Relaxed structures from a DFT study of an N vacancy near the interface of Al2O3 on Al0.25Ga0.75N(0001)

They can include metastable forms and reference structures, such as a clean host or a free molecule. Learned potentials proposed many of the starting structures, and made any amorphous part.

A periodic cell (Al142Ga112H8N149O158, charge -2, net moment 1 μB), relaxed in HSE06:
569
Lattice="11.037 11.47 0 -11.92 11.47 0 -0.3357 -0.4538 23.5157" pbc="T T T"
N -8.431 12.357 0.006
N 3.048 12.358 0.021
N -6.344 14.654 0.035
N 5.132 14.65 0.048
N 2.526 4 0.114
N -0.532 4.797 0.113
N -3.64 5.496 0.072
N 0.799 10.092 0.065
N -3.194 13.872 0.148
N 2.086 15.472 0.12
N -0.968 16.268 0.112
N -4.075 16.971 0.067
N 0.356 21.564 0.058
N 0.353 1.684 0.197
N 4.712 6.296 0.198
N -4.559 8.593 0.178
N 6.92 8.597 0.191
N -7.534 9.332 0.24
N -0.083 13.154 0.202
N 8.28 13.869 0.158
N 4.266 17.763 0.203
N 1.735 7.083 0.282
N -1.44 7.845 0.326
N 3.946 9.333 0.259
N -2.365 10.922 0.318
N 9.11 10.922 0.331
N -5.384 11.636 0.305
N 6.091 11.635 0.326
N 1.292 18.555 0.278
N -1.88 19.317 0.326
Al -6.747 12.931 0.716
Al 4.73 12.929 0.736
Ga -9.74 13.651 0.719
Ga 1.742 13.652 0.729
Ga -1.442 14.48 0.749
Ga -4.571 15.193 0.681
Ga 6.905 15.189 0.694
Ga -1.003 3.008 0.754
Ga 1.22 5.254 0.804
Ga -1.908 6 0.81
Ga -4.944 6.766 0.78
Al 3.487 7.574 0.85
Al -5.816 9.837 0.847
Ga -8.914 10.627 0.75
Ga 2.564 10.625 0.765
Ga -0.524 11.34 0.806
Ga -7.604 15.939 0.758
Ga 3.876 15.938 0.771
Ga 0.779 16.729 0.807
Ga -2.348 17.473 0.809
Ga -5.384 18.235 0.782
Al 3.043 19.048 0.843
Ga -0.967 22.813 0.808
Ga 0.355 8.351 0.854
Ga -2.814 9.094 0.895
Ga 8.666 9.094 0.905
Al 5.663 9.837 0.87
Al -3.635 12.192 0.871
Al 7.84 12.189 0.889
Ga -0.087 19.827 0.853
N -0.964 2.968 2.704
N 4.312 4.492 2.711
N -4.957 6.796 2.732
N 6.521 6.797 2.735
N 3.398 7.558 2.736
N -5.816 9.886 2.727
N -8.928 10.667 2.704
N 2.552 10.666 2.725
N -0.525 11.368 2.746
N 10.946 11.37 2.746
N -3.669 12.153 2.743
N -6.744 12.864 2.653
N 4.729 12.862 2.679
N -9.768 13.638 2.686
N 1.716 13.639 2.703
N -1.398 14.442 2.7
N -4.516 15.2 2.672
N 6.954 15.194 2.69
N 3.874 15.961 2.728
N 2.957 19.031 2.727
N 1.239 5.299 2.754
N -1.867 6.01 2.762
N 0.395 8.303 2.794
N -2.752 9.087 2.808
N 8.724 9.088 2.819
N 5.659 9.888 2.754
N 7.798 12.15 2.764
N 0.8 16.775 2.758
N -2.306 17.485 2.761
N -0.048 19.778 2.79
Ga 2.551 3.969 3.345
Ga -7.609 9.369 3.338
Al -5.41 11.648 3.314
Al 6.061 11.649 3.348
Al -8.475 12.401 3.322
Al 3.002 12.398 3.344
Ga -3.183 13.948 3.343
Ga -6.279 14.669 3.3
Ga 5.196 14.663 3.326
Ga 2.109 15.447 3.35
Ga 0.369 1.696 3.358
Ga -0.526 4.743 3.385
Ga -3.647 5.501 3.359
Ga 4.752 6.276 3.357
Al 1.683 7.036 3.38
Ga -1.409 7.802 3.384
Ga -4.525 8.578 3.4
Ga 6.953 8.575 3.413
Ga 3.868 9.36 3.356
Ga 0.811 10.11 3.401
Ga -2.311 10.886 3.385
Ga 9.165 10.888 3.4
Ga -0.074 13.166 3.353
Ga 8.295 13.943 3.359
Ga -0.969 16.219 3.382
Ga -4.087 16.972 3.358
Ga 4.31 17.757 3.355
Al 1.243 18.519 3.378
Ga -1.849 19.277 3.389
Ga 0.369 21.589 3.396
N -5.37 11.63 5.198
N 6.082 11.64 5.247
N -8.501 12.365 5.221
N -6.262 14.694 5.242
N 0.32 1.716 5.306
N -2.693 2.469 5.313
N 2.552 3.962 5.287
N -0.544 4.699 5.339
N -3.663 5.537 5.309
N -6.681 6.315 5.309
N 4.799 6.303 5.311
N 1.671 7.019 5.277
N -1.434 7.828 5.331
N -4.479 8.553 5.345
N -7.629 9.387 5.278
N 3.845 9.375 5.304
N -10.647 10.129 5.332
N 0.837 10.115 5.344
N -2.287 10.828 5.33
N 9.175 10.833 5.348
N 2.969 12.359 5.26
N -0.119 13.187 5.308
N -3.124 13.947 5.295
N 5.205 14.68 5.282
N 2.108 15.446 5.299
N -0.983 16.179 5.338
N -4.099 17.013 5.307
N 1.232 18.509 5.274
N -1.877 19.308 5.336
N 6.992 8.554 5.361
Ga -6.716 12.894 5.846
Ga -4.058 3.728 5.921
Ga 4.323 4.485 5.898
Ga -1.865 6.016 5.925
Al -4.942 6.802 5.91
Al 6.533 6.794 5.916
Ga -8.042 7.595 5.923
Ga 3.434 7.565 5.926
Ga 0.358 8.311 5.944
Al -2.734 9.078 5.926
Al 8.739 9.081 5.94
Ga -5.839 9.867 5.902
Ga 5.636 9.858 5.927
Al -8.914 10.641 5.916
Al 2.561 10.62 5.933
Ga -3.617 12.146 5.902
Ga 7.85 12.144 5.935
Ga 4.74 12.893 5.909
Ga 1.663 13.66 5.948
Al -1.406 14.427 5.939
Ga -4.501 15.197 5.912
Ga 3.884 15.979 5.896
Ga -2.31 17.496 5.928
Ga -0.083 19.807 5.947
Ga -0.08 -0.082 5.971
Ga 2.115 2.172 5.966
Al -0.965 2.948 5.951
Ga 1.237 5.229 5.966
Ga -0.518 11.381 5.959
Ga 0.789 16.73 5.954
N -6.663 12.909 7.743
N -0.983 2.899 7.849
N 4.275 4.463 7.833
N -4.937 6.799 7.793
N 6.536 6.788 7.8
N -2.71 9.089 7.818
N 8.754 9.09 7.832
N -5.877 9.866 7.838
N -8.897 10.601 7.788
N 2.585 10.592 7.833
N -3.578 12.172 7.843
N -1.394 14.377 7.846
N 3.836 15.969 7.835
N -0.057 -0.058 7.916
N 2.074 2.193 7.914
N -4.041 3.695 7.869
N 1.267 5.194 7.936
N -1.852 6.002 7.862
N -8.033 7.635 7.872
N 3.44 7.599 7.873
N 0.364 8.297 7.891
N 5.589 9.86 7.874
N -0.467 11.41 7.913
N 7.843 12.167 7.89
N 4.727 12.908 7.86
N 1.634 13.695 7.923
N -4.46 15.166 7.857
N 0.823 16.704 7.926
N -2.292 17.483 7.867
N -0.083 19.797 7.89
Ga -6.715 6.311 8.421
Ga 4.76 6.259 8.424
Ga -4.51 8.617 8.433
Ga 6.967 8.594 8.45
Al -3.148 13.915 8.44
Ga -6.277 14.662 8.433
Ga 5.189 14.704 8.444
Al -2.725 2.443 8.466
Al 2.583 3.902 8.527
Ga -0.561 4.7 8.511
Ga -3.631 5.518 8.47
Ga 1.69 7.016 8.524
Ga -1.411 7.781 8.505
Al 3.863 9.347 8.488
Al -7.617 9.415 8.482
Ga -10.63 10.122 8.547
Ga 0.827 10.076 8.54
Ga -2.258 10.877 8.485
Ga 9.207 10.879 8.511
Ga 6.064 11.647 8.515
Ga -5.368 11.658 8.464
Ga 2.964 12.38 8.516
Al -0.095 13.155 8.536
Al 2.138 15.444 8.48
Ga -0.999 16.191 8.503
Ga -4.071 16.977 8.473
Ga 1.251 18.541 8.513
Ga -1.847 19.267 8.513
Al 0.344 1.683 8.563
Ga -8.4 12.379 8.608
N -2.747 2.474 10.347
N 4.766 6.22 10.336
N -6.717 6.299 10.339
N -3.107 13.94 10.317
N 2.646 3.877 10.426
N -3.669 5.534 10.417
N -4.529 8.681 10.364
N 6.938 8.656 10.382
N 3.856 9.367 10.388
N -7.637 9.487 10.375
N -2.206 10.86 10.426
N -5.305 11.629 10.391
N -6.317 14.648 10.365
N 5.145 14.742 10.38
N 2.21 15.455 10.39
N -4.106 16.968 10.421
N 0.173 1.689 10.472
N -0.612 4.694 10.475
N 1.695 6.983 10.491
N -1.409 7.75 10.452
N 0.875 10.022 10.507
N -10.604 10.077 10.506
N 9.201 10.864 10.453
N 6.01 11.65 10.479
N 2.932 12.348 10.487
N -0.119 13.148 10.486
N -1.027 16.172 10.472
N 1.263 18.514 10.486
N -1.845 19.226 10.46
Ga -4.092 3.72 10.922
Ga 1.258 5.117 10.905
Ga -6.927 12.78 10.881
Ga -4.532 15.123 10.896
Ga 0.801 16.689 10.89
Al -1.061 2.941 11.047
Ga 6.492 6.811 10.972
Ga -4.972 6.87 10.953
Ga 3.498 7.526 11.007
Ga -7.981 7.67 10.967
Ga -2.724 9.103 10.983
Ga 8.748 9.092 11.003
Al -5.871 9.94 10.958
Al 5.598 9.865 10.992
Ga -3.578 12.148 11.027
Ga 4.685 12.978 11.033
Al -1.444 14.404 11.027
Al -7.545 15.933 10.983
Al 3.934 16.05 10.983
Ga 0.354 8.226 11.138
Al 2.571 10.579 11.122
Ga 7.842 12.148 11.055
Ga 1.654 13.701 11.06
Ga -0.077 19.764 11.142
Ga -1.932 5.999 11.167
Al -8.937 10.864 11.188
Ga -11.968 11.313 11.173
Ga -0.471 11.275 11.169
Ga -9.878 13.396 11.222
Ga -2.383 17.473 11.166
H -3.433 12.226 12.565
H 7.858 12.195 12.597
O 1.093 5.056 12.734
O -4.858 7.324 12.726
O 6.601 7.31 12.734
O 5.331 9.83 12.733
O -6.069 9.881 12.712
O -4.555 14.805 12.742
O -7.105 16.239 12.713
O 0.714 16.471 12.723
O 3.855 7.363 12.816
O -7.585 7.493 12.767
O -2.4 8.972 12.815
O 6.872 14.86 12.762
O 4.273 16.236 12.754
O -2.858 20.427 12.831
O -1.13 3.029 12.879
O 2.614 10.794 12.926
O 4.296 13.5 12.851
O -7.267 13.583 12.928
O -1.49 14.451 12.861
O -2.461 6.119 13.011
O -8.886 10.724 13.02
O -0.22 10.75 12.989
O 1.44 13.903 12.987
O -2.909 17.58 13.006
O -0.694 22.215 12.998
O 1.769 2.557 13.123
O 0.232 7.919 13.061
O -0.209 19.36 13.054
Al -3.304 7.655 13.547
Al -6.213 14.86 13.565
Al 5.236 14.868 13.629
Al -3.764 19.11 13.56
Al 0.444 3.638 13.707
Al 5.285 8.194 13.697
Al -6.129 8.286 13.676
Al -3.132 14.31 13.716
Al 0.084 15.038 13.664
Al -2.746 2.863 13.759
Al 0.822 6.417 13.802
Al -7.251 10.722 13.766
Al 4.192 10.67 13.824
Al 3.544 17.528 13.787
Al 0.381 17.855 13.781
Al 3.975 5.882 13.882
Al -0.897 9.231 13.922
Al -1.336 20.701 13.929
Al 2.885 13.632 13.983
Al -8.661 13.78 14.021
Al -10.327 11.199 14.197
Al 1.141 11.182 14.204
O -0.379 5.402 14.64
O -3.258 12.771 14.639
O 8.23 12.756 14.632
O -0.812 16.828 14.603
O 1.961 17.655 14.644
O 2.363 6.191 14.704
O -4.497 8.551 14.749
Al -2.165 5.715 14.8
O 6.952 8.535 14.762
O -7.181 9.309 14.848
O 5.078 11.846 14.809
O -6.398 11.862 14.807
O -7.889 15.283 14.849
Al -2.597 17.167 14.791
O 5.095 6.729 14.943
O -6.375 6.771 14.913
O 4.23 9.26 14.872
O 3.704 14.997 14.853
O -1.904 7.606 15.005
O 2.619 12.196 15.027
O -2.924 15.415 15.034
O -2.342 19.059 14.999
O 0.411 0.803 15.087
O -2.468 3.964 15.069
O 0.752 9.685 15.145
O -2.003 10.207 15.104
O 9.463 10.193 15.119
O -8.876 12.311 15.058
O -0.029 12.289 15.061
O -5.323 14.411 15.098
O 6.237 14.379 15.09
O 0.298 21.153 15.136
Al -1.779 11.93 15.266
Al 9.708 11.917 15.27
Al 6.583 12.546 15.425
Al -4.915 12.576 15.419
O 0.404 14.83 15.403
O 0.753 3.388 15.453
O -4.391 17.322 15.545
O -3.969 5.849 15.551
Al -3.47 9.543 15.83
Al 7.995 9.527 15.83
Al -4.975 7.244 16
Al 6.499 7.223 16.015
Al -3.987 4.137 16.194
Al -4.446 15.611 16.172
Al 4.046 12.219 16.348
Al -7.451 12.254 16.317
Al -0.556 16.219 16.33
Al -0.159 4.749 16.37
O -4.211 11.012 16.391
O 7.256 10.998 16.398
Al 1.918 17.832 16.412
Al 2.302 6.357 16.464
Al -7.447 9.046 16.524
Al 0.525 1.936 16.556
Al 4.011 9.013 16.562
Al 0.098 13.406 16.555
Al 3.903 15.331 16.59
Al -7.58 15.416 16.594
O -8.964 8.116 16.718
O -1.193 1.283 16.799
O 2.481 8.109 16.765
Al 0.975 9.142 16.79
O -1.619 12.754 16.791
O -2.167 17.156 16.826
Al 0.544 20.595 16.767
O -1.764 5.699 16.853
Al -1.848 7.482 16.917
O 0.309 17.61 16.878
Al -2.284 18.94 16.897
O 0.702 6.128 16.967
O -3.501 8.19 16.991
O -5.79 12.801 17.024
O 5.691 12.789 17.025
O -3.94 19.645 16.993
O 3.371 13.739 17.15
O -8.087 13.805 17.124
O 5.296 7.941 17.233
O -6.179 7.955 17.216
O 5.478 15.88 17.243
O -0.684 8.788 17.312
O -7.552 10.675 17.276
O 3.933 10.653 17.294
O -5.996 15.935 17.255
O 2.826 16.594 17.289
O -1.113 20.237 17.303
O 3.253 5.165 17.352
O -0.25 3.414 17.597
O -0.657 14.885 17.55
O -3.01 3.701 17.688
O -3.446 15.176 17.66
Al 6.712 11.748 17.917
Al -4.772 11.753 17.906
Al -2.33 13.858 17.949
Al -1.882 2.387 17.97
O -10.418 12.82 18.003
O 1.047 12.808 18.011
O -9.922 9.814 18.364
O 1.557 9.825 18.38
Al -2.414 5.246 18.575
O -3.453 12.572 18.641
Al -2.844 16.715 18.553
O 8.025 12.567 18.656
Al -8.662 13.726 18.793
Al 2.825 13.715 18.827
O -1.759 7.135 18.886
Al -6.426 7.592 18.934
O -2.202 18.582 18.865
Al 5.057 7.589 18.955
Al -1.214 9.206 18.991
Al -1.647 20.681 18.968
O -5.594 10.702 19.068
O 5.889 10.703 19.082
Al -10.409 11.399 19.096
Al 1.062 11.399 19.115
Al -6.036 16.029 19.072
Al 5.436 16.02 19.058
O 2.093 3.599 19.237
O -2.808 10.024 19.224
O 8.677 10.017 19.226
Al -7.416 10.578 19.183
Al 4.068 10.573 19.207
O -0.648 10.927 19.199
O 1.658 15.069 19.216
Al 2.472 16.701 19.239
O -1.085 22.398 19.178
Al 2.916 5.232 19.263
O -7.75 8.737 19.262
O 3.732 8.738 19.27
Al -0.174 14.828 19.33
O 4.196 17.397 19.305
Al 0.259 3.358 19.354
O 4.646 5.933 19.35
O 1.681 6.575 19.396
O 1.233 18.042 19.361
O -0.948 2.058 19.508
O -0.858 4.847 19.532
Al 1.936 8.377 19.534
O -8.531 12.012 19.456
O 2.947 12.003 19.474
O -1.391 13.54 19.48
O -7.141 14.676 19.543
O 4.34 14.667 19.545
O -1.281 16.311 19.502
Al 1.49 19.846 19.522
O -3.966 5.126 19.588
Al -2.096 11.864 19.558
Al 9.387 11.856 19.567
O -4.389 16.591 19.585
Al -0.187 6.579 19.695
Al -4.389 9.609 19.717
Al 7.097 9.609 19.727
Al -0.636 18.046 19.689
O -5.002 8.017 19.805
O 6.483 8.019 19.816
O 0.115 8.44 19.964
O -0.335 19.904 19.956
O -10.345 11.131 21.012
O 1.131 11.136 21.029
O 0.533 3.523 21.228
O 3.035 5.04 21.187
O -7.509 10.536 21.175
O 3.974 10.538 21.192
O -5.213 13.478 21.223
O 6.263 13.476 21.234
O 0.097 14.991 21.216
O 2.59 16.514 21.175
O -9.443 8.594 21.341
O -2.647 11.999 21.287
O 8.83 11.993 21.296
O 2.042 8.604 21.353
O -8.521 13.672 21.432
O 2.954 13.675 21.433
Al -6.704 14.329 21.419
Al 4.775 14.329 21.43
O -6.129 16.153 21.427
O 5.337 16.152 21.432
O -2.56 3.769 21.485
Al -3.902 5.045 21.526
O -0.664 6.298 21.466
O -4.261 9.677 21.49
O 7.22 9.68 21.499
Al -8.745 11.85 21.54
O -2.992 15.239 21.48
Al -4.334 16.519 21.519
O -1.114 17.759 21.456
O -3.471 6.843 21.607
O -6.669 7.56 21.596
O 4.815 7.57 21.608
O -1.469 9.197 21.621
Al 0.466 9.523 21.631
Al 2.734 11.848 21.554
O -3.911 18.319 21.61
O -1.909 20.669 21.627
Al 0.023 20.995 21.625
Al 2.231 3.553 21.745
Al -0.899 4.473 21.706
Al -4.866 7.992 21.75
Al -1.334 15.936 21.708
Al 4.464 5.819 21.842
Al 6.615 7.997 21.762
Al -3.597 13.512 21.77
Al 7.881 13.509 21.779
Al 1.789 15.029 21.752
Al -7.819 8.929 21.889
Al 3.664 8.931 21.909
Al 4.013 17.286 21.852
Al -1.86 7.46 22.016
Al -2.746 10.394 22.015
Al 8.734 10.393 22.029
Al -2.299 18.931 22.016
H 0.008 1.209 22.694
H -0.421 12.678 22.698
H 1.369 6.652 22.779
H -5.689 11.162 22.797
H 5.784 11.16 22.818
H 0.923 18.124 22.775
